Relaxed structures: P42/mnm GeO2(100) on P4/nmm LaOBr(001)

4 cells of GeO2(100) on 3 of LaOBr(001), with [001] along [110]; the film is strained by +1.9% and −0.1% in the plane and −0.9% along its normal. The learned potential PET-MAD placed the film on the substrate, for up to three pairs of terminations. DFT then relaxed up to 6 Å on each side of the interface, with the rest of the substrate held and the rest of the film rigid, and the same atoms of each slab alone.

The interface (18 Br, 32 Ge, 18 La and 82 O atoms), relaxed in r2SCAN+rVV10:
150
Lattice="4.1433 4.1433 0 -8.2866 4.1433 0 0 0 53.76" pbc="T T F"
Br -6.216 4.146 6.809
Br -2.073 4.146 6.809
Br 2.07 4.146 6.809
La -4.14 2.072 8.398
La 0.003 2.072 8.398
La -4.14 6.215 8.398
O -2.067 2.072 9.592
O -8.28 4.145 9.594
O -4.136 4.145 9.594
O 0.007 4.145 9.594
O -6.21 6.216 9.592
O -2.067 6.216 9.592
La -6.214 4.146 10.795
La -2.071 4.146 10.795
La 2.073 4.146 10.795
Br -4.143 2.072 12.287
Br 0 2.072 12.287
Br -4.143 6.215 12.287
Br -6.215 4.143 14.312
Br -2.072 4.143 14.312
Br 2.072 4.143 14.312
La -4.143 2.072 15.805
La 0 2.072 15.805
La -4.143 6.215 15.805
O 0 0 17
O -2.072 2.072 17
O 2.072 2.072 17
O -4.143 4.143 17
O 0 4.143 17
O -2.072 6.215 17
La -6.215 4.143 18.194
La -2.072 4.143 18.194
La 2.072 4.143 18.194
Br -4.143 2.072 19.688
Br 0 2.072 19.688
Br -4.143 6.215 19.688
Br -6.215 4.143 21.713
Br -2.072 4.143 21.713
Br 2.072 4.143 21.713
La 0 2.069 23.198
La -4.146 6.215 23.198
La -0.001 6.214 23.199
O -2.067 2.065 24.375
O -4.151 4.149 24.381
O 0.003 4.136 24.375
O -6.215 6.213 24.41
O -2.081 6.219 24.381
O -4.145 8.284 24.41
La -6.214 4.139 25.582
La -2.072 4.14 25.576
La 2.066 4.145 25.584
Br 0.002 6.205 27.038
Br -0.058 2.122 27.173
Br -4.101 6.166 27.192
O -0.078 0.04 29.812
O 1.992 2.107 29.811
O -3.179 3.154 29.82
O -1.117 5.208 29.815
Ge -1.774 3.806 30.779
Ge -6.962 4.849 30.77
Ge 0.29 5.886 30.762
Ge -4.879 6.91 30.759
O -2.052 2.011 31.547
O 0.017 4.085 31.548
O -5.158 5.115 31.543
O -3.086 7.189 31.544
O 0.477 1.556 32.135
O -4.706 2.584 32.133
O 2.554 3.624 32.129
O -2.635 4.657 32.141
Ge -1.196 1.154 32.951
Ge 0.879 3.229 32.95
Ge -4.308 4.258 32.952
Ge -2.236 6.33 32.952
O -0.76 2.795 33.797
O -5.946 3.823 33.799
O 1.313 4.862 33.803
O -3.873 5.894 33.803
O -0.243 0.199 34.273
O 1.828 2.272 34.273
O -3.351 3.306 34.275
O -1.278 5.379 34.275
Ge -1.717 3.744 35.127
Ge -6.896 4.779 35.127
Ge 0.355 5.815 35.127
Ge -4.824 6.851 35.127
O -2.165 2.123 35.998
O -0.093 4.195 35.998
O -5.272 5.231 35.998
O -3.2 7.302 35.998
O 0.425 1.606 36.435
O -4.754 2.642 36.435
O 2.497 3.678 36.435
O -2.682 4.713 36.435
Ge -1.199 1.153 37.306
Ge 0.872 3.224 37.306
Ge -4.307 4.26 37.306
Ge -2.235 6.332 37.306
O -0.752 2.776 38.176
O -5.931 3.811 38.176
O 1.319 4.847 38.176
O -3.86 5.883 38.176
O -0.235 0.187 38.616
O 1.837 2.259 38.616
O -3.342 3.294 38.616
O -1.27 5.366 38.616
Ge -1.717 3.744 39.485
Ge -6.896 4.779 39.485
Ge 0.355 5.815 39.485
Ge -4.824 6.851 39.485
O -2.165 2.123 40.356
O -0.093 4.195 40.356
O -5.272 5.231 40.356
O -3.2 7.302 40.356
O 0.425 1.606 40.793
O -4.754 2.642 40.793
O 2.497 3.678 40.793
O -2.682 4.713 40.793
Ge -1.199 1.153 41.664
Ge 0.872 3.224 41.664
Ge -4.307 4.26 41.664
Ge -2.235 6.332 41.664
O -0.76 2.786 42.52
O -5.939 3.822 42.52
O 1.312 4.858 42.52
O -3.868 5.894 42.52
O -0.243 0.199 42.992
O 1.829 2.27 42.992
O -3.35 3.306 42.992
O -1.279 5.378 42.992
Ge -1.716 3.742 43.842
Ge -6.895 4.778 43.842
Ge 0.355 5.814 43.842
Ge -4.824 6.85 43.842
O -2.114 2.069 44.665
O -0.042 4.14 44.665
O -5.221 5.176 44.665
O -3.15 7.248 44.665
O 0.537 1.492 45.247
O -4.643 2.528 45.247
O 2.608 3.563 45.247
O -2.571 4.599 45.247
Ge -1.26 1.211 46.032
Ge 0.812 3.283 46.032
Ge -4.367 4.319 46.032
Ge -2.296 6.39 46.032
O -0.584 2.606 46.999
O -5.763 3.642 46.999
O 1.488 4.678 46.999
O -3.691 5.714 46.999

The strained slab of P42/mnm GeO2(100) alone (32 Ge and 64 O atoms), relaxed in r2SCAN+rVV10:
96
Lattice="4.1433 4.1433 0 -8.2866 4.1433 0 0 0 30.24" pbc="T T F"
O 2 2.086 6.517
O -3.18 3.122 6.518
O 4.071 4.158 6.519
O -1.109 5.193 6.517
Ge -1.785 3.798 7.484
Ge -6.963 4.834 7.484
Ge 0.286 5.87 7.483
Ge -4.891 6.906 7.484
O -2.06 2.006 8.269
O 0.012 4.078 8.269
O -5.166 5.114 8.269
O -3.095 7.186 8.27
O 0.469 1.548 8.851
O -4.71 2.584 8.851
O 2.54 3.619 8.851
O -2.638 4.656 8.852
Ge -1.205 1.15 9.673
Ge 0.866 3.221 9.673
Ge -4.312 4.258 9.673
Ge -2.241 6.329 9.673
O -0.768 2.785 10.524
O -5.946 3.821 10.524
O 1.304 4.857 10.524
O -3.875 5.893 10.523
O -0.249 0.195 10.996
O 1.823 2.265 10.994
O -3.356 3.302 10.995
O -1.285 5.374 10.996
Ge -1.724 3.74 11.851
Ge -6.904 4.776 11.851
Ge 0.347 5.812 11.851
Ge -4.832 6.848 11.851
O -2.172 2.12 12.722
O -0.1 4.191 12.722
O -5.279 5.227 12.722
O -3.208 7.299 12.722
O 0.418 1.603 13.16
O -4.761 2.638 13.16
O 2.489 3.674 13.16
O -2.69 4.71 13.16
Ge -1.207 1.149 14.03
Ge 0.865 3.221 14.03
Ge -4.314 4.257 14.03
Ge -2.243 6.328 14.03
O -0.76 2.772 14.901
O -5.939 3.808 14.901
O 1.312 4.844 14.901
O -3.867 5.88 14.901
O -0.242 0.184 15.34
O 1.83 2.255 15.34
O -3.35 3.291 15.34
O -1.278 5.363 15.34
Ge -1.724 3.74 16.209
Ge -6.904 4.776 16.209
Ge 0.347 5.812 16.209
Ge -4.832 6.848 16.209
O -2.172 2.12 17.08
O -0.1 4.191 17.08
O -5.279 5.227 17.08
O -3.208 7.299 17.08
O 0.418 1.603 17.517
O -4.761 2.638 17.517
O 2.489 3.674 17.517
O -2.69 4.71 17.517
Ge -1.207 1.149 18.388
Ge 0.865 3.221 18.388
Ge -4.314 4.257 18.388
Ge -2.243 6.328 18.388
O -0.767 2.783 19.244
O -5.947 3.819 19.244
O 1.304 4.855 19.244
O -3.875 5.891 19.244
O -0.25 0.195 19.717
O 1.822 2.267 19.717
O -3.358 3.303 19.717
O -1.286 5.375 19.717
Ge -1.724 3.739 20.566
Ge -6.903 4.775 20.566
Ge 0.348 5.811 20.566
Ge -4.831 6.847 20.566
O -2.122 2.066 21.389
O -0.05 4.137 21.389
O -5.229 5.173 21.389
O -3.157 7.245 21.389
O 0.529 1.489 21.971
O -4.65 2.524 21.971
O 2.601 3.56 21.971
O -2.578 4.596 21.971
Ge -1.267 1.208 22.756
Ge 0.804 3.28 22.756
Ge -4.375 4.315 22.756
Ge -2.303 6.387 22.756
O -0.591 2.603 23.723
O -5.77 3.639 23.723
O 1.481 4.675 23.723
O -3.698 5.711 23.723
